Relaxed structures: amorphous Sn53In32Ga15 oxide

A learned potential made each cell by melting and quenching, and DFT then relaxed it at 0 K.

A cell of the glass, with its volume free (Ga5In11O62Sn19), relaxed in r2SCAN+rVV10:
97
Lattice="10.8036 0 0 0 10.8036 0 0 0 10.8036" pbc="T T T"
O 4.149 9.551 0.089
Sn 2.811 4.22 0.244
O 1.455 10.448 0.412
O 4.378 2.986 0.609
O 10.332 5.672 0.584
O 7.18 6.524 0.79
O 1.655 2.708 1.039
O 1.684 7.809 0.982
Sn 8.501 5.08 1.241
O 4.459 5.76 1.214
In 7.671 0.247 1.442
Sn 0.209 9.235 1.542
O 2.084 5.041 1.9
O 9.103 9.463 2.123
O 9.363 3.551 2.179
In 4.285 9.553 2.152
O 6.286 9.567 2.311
In 4.579 2.008 2.457
In 0.507 3.806 2.534
O 6.996 4.28 2.569
In 7.543 7.989 2.588
O 6.515 1.568 2.765
O 8.865 6.435 2.84
Sn 2.049 6.79 2.795
O 8.996 1.112 2.9
O 0.539 10.677 2.914
Sn 5.246 5.12 2.975
O 3.449 0.41 3.128
O 0.537 8.053 3.238
O 3.413 8.186 3.323
Sn 7.986 2.715 3.615
O 4.273 3.57 3.702
O 5.969 6.787 3.774
O 1.576 2.713 3.98
O 0.744 5.523 4.021
Ga 9.567 10.502 3.994
Sn 1.747 0.76 4.201
O 3.409 5.872 4.215
Sn 10.042 7.009 4.346
O 8.779 8.824 4.589
O 9.421 3.242 4.966
Sn 4.465 7.376 5.026
In 2.344 4.28 5.135
O 0.151 0.35 5.339
O 5.463 9.04 5.328
O 8.423 0.729 5.444
O 6.858 3.618 5.368
O 9.006 5.976 5.693
O 5.666 0.591 6.01
O 2.814 0.726 6.014
O 0.059 7.661 6.093
O 2.982 8.448 6.093
In 7.372 9.929 6.156
Sn 9.955 1.799 6.33
Ga 8.223 4.446 6.325
Sn 4.187 10.137 6.384
In 5.686 2.498 6.647
O 3.735 3.518 6.586
O 1.021 2.807 6.771
O 4.836 6.331 6.778
O 1.922 5.656 6.928
O 7.356 8 6.912
Ga 1.611 7.555 7.005
Sn 9.178 7.195 7.325
O 9.375 3.548 7.505
Sn 2.688 2.027 7.688
Ga 6.296 6.817 7.798
O 7.712 5.626 7.881
O 9.679 9.02 7.882
In 3.606 5.175 8.093
O 9.601 1.011 8.18
In 0.493 4.347 8.21
O 6.992 2.628 8.323
O 7.147 10.379 8.281
O 4.182 9.859 8.366
O 4.546 1.865 8.459
O 10.5 6.241 8.554
O 1.722 8.172 8.79
O 1.794 0.669 8.874
O 2.403 3.517 9.058
Sn 8.767 2.571 9.28
Sn 8.95 10.038 9.348
O 5.608 7.587 9.37
O 5.133 4.769 9.49
Sn 2.549 9.763 9.655
Sn 5.837 9.824 9.697
O 10.558 3.221 9.847
Sn 5.751 2.736 9.929
O 2.292 5.811 9.897
Sn 0.576 6.953 10.244
O 10.273 8.678 10.514
In 0.615 1.467 10.574
Ga 5.639 6.222 10.648
O 9.25 0.848 10.657
O 6.102 0.881 10.722
O 7.624 3.577 10.674
O 7.536 9.401 10.692

A cell of the glass, with its volume free (Ga6In12O65Sn19), relaxed in r2SCAN+rVV10:
102
Lattice="10.9222 0 0 0 10.9222 0 0 0 10.9222" pbc="T T T"
O 0.701 5.284 0.026
O 7.922 10.871 0.032
In 9.235 5.233 0.141
Sn 3.554 9.791 0.071
O 8.207 3.37 0.734
Ga 9.776 8.64 0.698
O 1.709 10.488 0.668
O 5.455 1.717 0.895
O 2.253 2.514 0.96
Sn 1.948 6.807 1.022
O 6.342 5.73 1.151
O 3.438 8.119 1.245
In 9.031 1.292 1.288
Sn 6.271 3.564 1.263
Sn 6.298 10.636 1.306
O 0.546 8.112 1.423
In 0.924 3.881 1.793
O 10.044 10.246 1.808
O 4.233 10.622 1.906
O 10.094 5.037 2.098
O 8.549 8.191 2.057
O 6.041 8.808 2.128
O 4.444 3.762 2.257
In 3.593 1.686 2.4
O 10.473 2.326 2.389
Sn 1.022 9.958 2.499
O 2.218 5.569 2.56
O 7.671 0.241 2.723
Sn 6.948 7.1 2.659
O 7.013 3.073 3.094
O 1.878 0.763 3.249
In 4.227 8.838 3.247
In 8.987 3.762 3.377
Sn 4.027 5.205 3.523
O 5.076 6.838 3.46
Sn 8.871 9.679 3.615
O 7.999 5.639 3.704
O 2.174 8.821 3.674
O 1.376 3.408 3.9
Sn 0.299 1.613 4.211
O 10.187 8.193 4.178
O 10.768 10.527 4.247
O 4.516 1.558 4.268
O 9.213 2 4.489
Ga 5.984 2.611 4.511
O 7.598 8.006 4.499
Sn 9.295 6.602 4.918
O 5.197 9.718 4.862
O 5.129 4.215 4.979
Sn 1.215 4.874 5.215
O 3.074 5.751 5.192
O 10.025 4.568 5.389
In 1.037 8.57 5.425
O 8.2 10.253 5.504
O 0.446 6.6 5.644
In 4.567 0.417 6.042
Sn 6.68 8.998 6.035
O 6.582 1.796 6.085
O 0.201 1.614 6.248
In 8.892 1.17 6.314
O 2.28 3.724 6.485
O 2.824 8.801 6.577
Sn 4.169 4.64 6.711
O 5.796 7.341 6.737
O 8.698 6.459 6.845
O 2.799 0.718 7.028
O 0.037 9.074 7.281
O 8.592 3.08 7.356
O 5.667 10.114 7.448
O 6.122 4.904 7.47
Sn 1.56 2.212 7.592
Sn 9.635 4.778 7.604
O 4.572 2.858 7.672
Sn 6.661 2.995 7.763
In 4.13 7.832 7.939
O 3.172 5.856 7.974
In 1.849 9.974 8.007
Ga 6.997 6.546 8.099
O 8.706 0.383 8.215
O 7.857 8.447 8.201
O 0.297 3.747 8.305
O 0.07 6.272 8.411
Sn 9.823 7.987 8.583
O 0.887 0.718 8.86
O 8.282 5.21 9.094
In 6.961 10.435 9.073
O 6.279 1.655 9.183
Sn 1.704 5.073 9.181
O 2.512 3.137 9.275
Ga 10.016 0.331 9.448
O 5.619 7.013 9.356
O 2.883 8.786 9.383
Sn 4.414 2.315 9.749
O 10.276 9.48 9.93
O 3.295 0.714 10.016
O 5.318 4.022 10.376
O 9.297 7.233 10.479
O 5.492 9.888 10.499
O 3.153 5.862 10.62
Ga 5.035 5.879 10.621
Ga 1.482 1.255 10.737
O 10.5 1.561 10.735

A cell of the glass, with its volume free (Ga5In11O62Sn19), relaxed in r2SCAN+rVV10:
97
Lattice="10.8687 0 0 0 10.8687 0 0 0 10.8687" pbc="T T T"
O 5.027 8.128 0.106
Sn 3.448 9.425 0.067
Ga 3.504 4.439 0.25
O 4.846 10.786 0.199
O 2.263 0.688 0.312
In 7.063 8.75 0.498
O 10.041 4.487 0.739
O 8.673 7.536 0.978
Sn 4.104 1.528 1.091
Ga 0.581 0.819 1.247
O 4.603 5.686 1.218
O 8.42 2.706 1.326
O 0.347 6.833 1.523
Sn 7.814 0.817 1.577
O 3.179 3.319 1.722
O 9.71 0.234 1.917
O 6.005 1.647 1.989
O 3.203 8.735 1.995
O 7.095 9.927 2.269
O 0.519 2.424 2.43
Sn 9.597 3.696 2.673
Sn 4.039 6.924 2.692
Sn 9.655 7.232 2.665
O 1.126 10.546 2.772
O 3.46 1.038 2.969
O 5.969 7.398 3.13
Sn 1.971 3.753 3.189
O 8.662 5.444 3.191
O 2.493 5.717 3.308
Sn 2.847 10 3.684
In 10.529 0.736 3.847
In 5.344 1.395 3.928
O 8.919 2.166 3.852
Sn 6.618 9.167 4.04
O 0.209 4.35 4.058
O 0.064 7.801 4.144
O 8.413 8.144 4.138
O 4.805 10.084 4.228
In 6.99 5.686 4.432
O 6.295 3.449 4.473
O 3.24 7.948 4.494
O 2.749 3.411 4.962
O 6.89 0.314 5.06
O 4.99 5.823 5.055
In 1.56 6.683 5.055
O 9.791 10.408 5.337
Ga 9.833 8.598 5.395
O 2.082 10.614 5.479
In 7.724 2.239 5.634
O 0.223 1.821 5.715
O 4.558 1.646 5.848
In 4.732 3.904 5.878
O 6.176 8.411 5.853
O 8.913 3.929 6.038
Sn 10.85 3.83 6.08
In 2.456 1.717 6.178
Sn 4.377 7.4 6.24
O 0.106 5.796 6.318
O 7.602 6.157 6.459
O 2.849 6.115 6.709
O 0.93 8.282 6.74
In 5.317 10.668 6.663
Ga 10.188 0.506 6.847
O 9.258 8.297 7.11
O 3.881 9.184 7.085
O 6.664 3.451 7.176
O 8.6 1.212 7.378
O 1.396 3.382 7.44
Sn 7.329 7.856 7.591
Sn 2.013 9.759 7.622
Ga 10.671 7.031 7.707
O 4.042 3.8 7.843
Sn 8.141 4.766 7.817
O 5.427 6.969 7.884
O 6.896 9.789 7.888
O 2.837 0.788 8.022
O 0.379 0.011 8.19
O 5.644 1.113 8.369
Sn 2.352 4.989 8.382
O 9.662 3.701 8.599
O 9.195 6.315 8.745
Sn 7.469 0.509 8.896
Sn 5.641 3.061 8.902
O 0.917 6.307 9.045
In 1.567 1.794 9.332
O 6.61 4.85 9.411
O 2.238 8.995 9.503
O 7.174 7.614 9.617
O 3.632 5.772 9.749
O 7.503 2.316 9.791
Sn 5.472 6.504 9.854
O 2.033 3.76 10.027
Sn 9.315 3.044 10.406
O 10.696 1.61 10.513
O 4.631 2.96 10.606
In 10.29 6.353 10.621
O 7.853 10.614 10.685

A cell of the glass, with its volume free (Ga6In12O65Sn19), relaxed in r2SCAN+rVV10:
102
Lattice="10.9348 0 0 0 10.9348 0 0 0 10.9348" pbc="T T T"
O 3.902 3.77 0
O 8.879 9.557 0.198
O 8.945 4.804 0.277
In 1.392 7.569 0.409
O 5.955 5.612 0.47
O 2.515 5.795 0.749
O 9.254 1.75 0.963
O 0.853 9.475 1.047
O 6.627 0.197 1.143
Sn 10.321 10.903 1.071
O 6.538 2.873 1.339
Sn 2.471 10.646 1.497
In 2.199 2.915 1.593
O 0.219 4.08 1.572
O 3.774 1.345 1.71
O 0.959 1.019 1.941
O 4.287 9.601 1.952
Ga 6.14 4.54 2.161
Ga 5.157 0.255 2.296
In 9.555 5.382 2.283
Sn 7.833 1.394 2.361
O 10.139 7.42 2.408
O 2.259 7.855 2.484
O 7.502 5.762 2.606
Sn 3.114 5.961 2.628
O 4.23 4.342 2.696
O 9.252 10.581 2.782
O 4.604 7.036 3.428
Ga 0.757 7.532 3.549
O 2.441 10.376 3.53
O 1.333 5.756 3.577
O 6.33 0.683 3.658
O 2.067 3.071 3.686
O 6.929 8.696 3.652
Sn 8.976 8.687 3.693
Sn 3.684 8.83 3.834
O 8.698 2.095 3.988
O 6.292 4.128 4.098
O 9.854 4.656 4.223
In 6.481 6.574 4.348
In 2.024 1.156 4.639
O 10.771 8.545 4.676
O 8.542 7.022 4.85
In 4.338 3.721 4.863
Sn 0.79 4.275 4.861
In 9.864 0.728 5.147
In 8.105 3.834 5.099
O 2.478 7.861 5.222
O 4.734 9.716 5.219
Sn 6.618 10.119 5.179
O 8.588 10.04 5.291
O 3.85 1.727 5.355
O 0.276 2.453 5.523
O 0.771 10.83 5.594
O 2.597 4.713 5.755
O 5.009 5.951 5.988
In 0.969 8.965 6.441
O 7.415 5.347 6.498
O 5.406 3.279 6.693
Sn 3.189 6.46 6.675
O 6.884 8.377 6.679
O 6.52 0.57 6.757
O 8.543 2.749 6.776
Sn 8.412 7.068 6.818
O 10.818 4.752 6.869
Sn 4.69 1.408 7.142
O 9.938 0.745 7.342
O 10.063 8.034 7.414
Sn 10.569 2.768 7.461
Ga 5.802 4.902 7.498
O 1.509 7.053 7.537
O 3.624 10.773 7.589
O 4.03 8.049 7.693
Sn 8.096 1.184 8.002
O 1.488 2.101 8.043
Ga 5.799 8.208 8.115
O 3.737 5.197 8.382
O 1.294 9.768 8.435
Sn 10.917 6.161 8.451
O 8.173 10.124 8.627
O 8.825 6.162 8.671
O 6.122 6.507 8.839
O 4.249 2.132 8.972
Sn 3.309 9.452 9.014
O 9.476 2.738 9.171
In 2.571 3.548 9.201
O 6.539 3.971 9.162
In 10.105 9.348 9.198
Ga 1.378 0.722 9.333
O 0.663 4.63 9.529
O 6.836 1.256 9.625
O 5.567 9.344 9.573
O 10.671 0.267 10.035
O 10.83 7.483 9.987
Sn 7.496 5.483 10.053
In 4.2 6.042 10.298
O 3.191 7.929 10.313
Sn 5.549 2.693 10.413
Sn 7.163 10.268 10.368
O 2.776 10.865 10.389
O 1.371 2.384 10.63
Sn 10.41 3.32 10.828

A cell of the glass, with its volume free (Ga5In11O62Sn19), relaxed in r2SCAN+rVV10:
97
Lattice="10.6859 0 0 0 10.6859 0 0 0 10.6859" pbc="T T T"
In 6.813 8.408 0.102
O 7.136 6.288 0.248
Sn 6.411 1.526 0.252
In 9.048 4.269 0.43
Sn 1.36 2.387 0.623
O 2.061 4.443 0.57
O 4.818 7.635 0.564
O 2.044 0.289 0.836
O 2.242 8.196 0.775
O 10.059 0.386 0.876
O 9.633 8.191 0.927
O 7.125 10.381 0.909
Sn 0.662 9.454 0.971
O 5.144 4.792 1.334
O 7.672 2.814 1.406
O 3.244 2.55 1.473
Ga 0.966 5.716 1.627
Sn 3.696 0.696 1.945
O 10.45 4.275 1.938
Ga 3.546 4.287 2.136
Sn 3.694 7.733 2.23
O 5.654 1.417 2.321
O 4.587 9.631 2.264
O 2.706 5.981 2.391
In 6.526 6.033 2.411
O 0.808 2.014 2.505
O 7.318 8.3 2.501
O 8.589 5.824 2.563
Sn 6.491 10.141 2.823
In 9.925 0.748 2.947
Sn 9.238 7.804 2.871
O 0.126 9.41 2.938
O 0.282 6.7 3.185
Sn 7.055 2.559 3.411
O 7.937 0.675 3.528
O 5.095 7.032 3.548
O 2.74 8.617 3.743
O 6.401 4.421 3.787
Sn 9.774 4.722 3.832
O 3.182 0.8 3.947
O 3.612 3.718 3.934
In 1.819 2.292 4.339
O 1 4.213 4.278
O 8.845 3.01 4.398
Sn 1.065 8.137 4.619
O 5.792 9.744 4.668
O 0.107 0.904 4.826
O 7.696 6.803 4.805
O 9.765 8.342 4.868
O 5.732 2.239 5.012
In 3.692 9.93 5.186
Sn 5.02 4.218 5.296
Sn 6.025 7.786 5.261
O 9.966 5.52 5.715
O 1.954 6.721 5.845
O 1.704 9.568 5.959
Sn 1.257 4.835 6.161
O 5.41 6.031 6.162
Sn 9.753 1.644 6.276
Sn 8.927 7.232 6.365
O 4.397 8.369 6.402
O 1.035 2.74 6.523
O 7.928 0.764 6.605
O 3.323 4.585 6.555
Ga 6.475 1.905 6.664
O 7.337 8.569 6.684
O 6.535 3.727 6.987
Sn 3.703 6.602 7.123
O 5.296 0.718 7.479
O 10.425 7.995 7.531
O 9.407 3.13 7.584
Ga 8.06 4.375 7.85
Sn 1.102 9.514 7.846
O 10.521 0.532 7.858
O 8.476 6.172 8.039
Sn 6.867 10.022 7.987
O 0.961 4.867 8.157
Ga 0.55 3.029 8.427
O 2.528 7.548 8.548
O 2.821 10.282 8.545
In 3.86 1.417 8.973
O 4.27 5.657 9.011
O 5.637 8.896 9.063
O 7.439 1.014 9.233
O 2.079 2.372 9.344
O 8.286 9.119 9.276
In 9.682 7.478 9.507
O 7.604 4.085 9.633
In 2.119 5.744 9.636
In 9.375 0.32 9.661
O 0.315 9.313 9.68
O 5.255 2.881 9.888
In 3.718 8.922 9.892
O 10.359 2.773 10.148
Sn 5.754 4.881 10.117
O 0.113 6.025 10.557
O 4.606 0.428 10.674

A cell of the glass, with its volume free (Ga6In12O65Sn19), relaxed in r2SCAN+rVV10:
102
Lattice="10.9139 0 0 0 10.9139 0 0 0 10.9139" pbc="T T T"
Ga 7.722 2.151 0.059
O 8.547 6.284 0.052
O 0.761 0.848 0.236
O 3.426 3.669 0.179
O 2.369 6.917 0.328
Sn 9.886 4.712 0.438
O 3.465 1.149 0.569
O 5.388 10.293 0.561
Sn 6.714 6.83 0.776
O 0.59 3.459 0.868
In 3.723 5.603 1.068
Sn 4.894 2.518 1.155
O 7.253 8.713 1.447
In 0.853 7.546 1.531
Sn 2.244 10.668 1.493
O 6.931 2.131 1.807
O 9.035 3.523 1.915
O 10.523 5.865 2.104
O 5.023 7.13 2.089
Sn 10.702 2.276 2.241
O 0.66 9.576 2.168
O 5.395 4.211 2.293
Ga 5.408 9.281 2.256
O 3.496 9.409 2.495
O 9.496 0.709 2.636
O 7.31 5.961 2.572
O 1.477 1.233 2.681
O 2.827 4.882 2.886
O 4.155 2.117 3.035
O 5.723 0.013 3.139
Sn 7.31 3.921 3.061
In 7.566 0.794 3.425
Ga 10.358 10.123 3.433
In 9.082 6.594 3.476
O 1.351 7.297 3.566
O 9.176 8.732 3.682
Ga 4.024 3.821 3.8
In 1.064 5.204 3.945
O 6.194 8.62 3.936
O 0.345 3.154 3.999
Sn 5.611 6.732 4.131
Ga 4.534 0.753 4.293
In 2.728 8.726 4.343
O 6.801 2.521 4.449
O 8.542 4.613 4.484
O 2.912 10.889 4.639
Sn 1.558 1.561 4.686
O 0.007 0.198 4.899
O 5.08 4.919 4.921
O 2.97 2.956 5.177
Sn 7.821 8.907 5.241
O 10.078 6.467 5.277
O 7.435 6.864 5.26
O 4.063 7.391 5.275
O 7.8 10.903 5.284
O 1.589 5.749 5.929
O 1.353 8.894 5.911
O 4.936 1.227 6.062
Ga 0.527 7.309 6.147
Sn 6.502 2.541 6.433
Sn 8.623 5.507 6.415
In 3.608 5.711 6.634
O 9.453 9.266 6.596
O 1.541 1.253 6.697
Sn 0.308 10.401 6.832
O 6.66 9.091 6.899
Sn 3.332 2.214 7.152
O 7.363 4.2 7.249
O 10.175 4.348 7.208
O 7.823 1.709 7.618
O 5.051 3.2 7.643
O 2.663 4.02 7.627
In 8.033 10.58 7.661
O 5.323 6.107 7.764
O 0.052 7.029 7.89
O 8.16 6.653 8.051
O 10.051 0.594 8.179
Sn 0.981 5.044 8.17
Sn 5.734 7.96 8.177
In 9.649 2.651 8.282
O 2.526 6.377 8.414
O 4.033 8.945 8.586
O 0.997 9.707 8.559
O 3.223 1.3 8.971
In 6.004 4.463 8.997
O 0.726 3.116 9.079
O 6.217 10.675 9.057
Sn 9.555 7.277 9.343
In 2.079 8.096 9.414
O 8.746 9.237 9.386
Sn 4.249 10.618 9.776
O 10.809 5.62 9.875
O 6.411 8.009 10.024
In 10.531 10.398 10.022
O 8.83 3.378 10.129
Sn 1.974 2.391 10.442
O 6.035 2.661 10.358
O 10.86 8.296 10.631
O 2.666 9.713 10.702
Sn 7.203 9.842 10.654
O 8.503 0.489 10.841
O 5.561 5.498 10.752
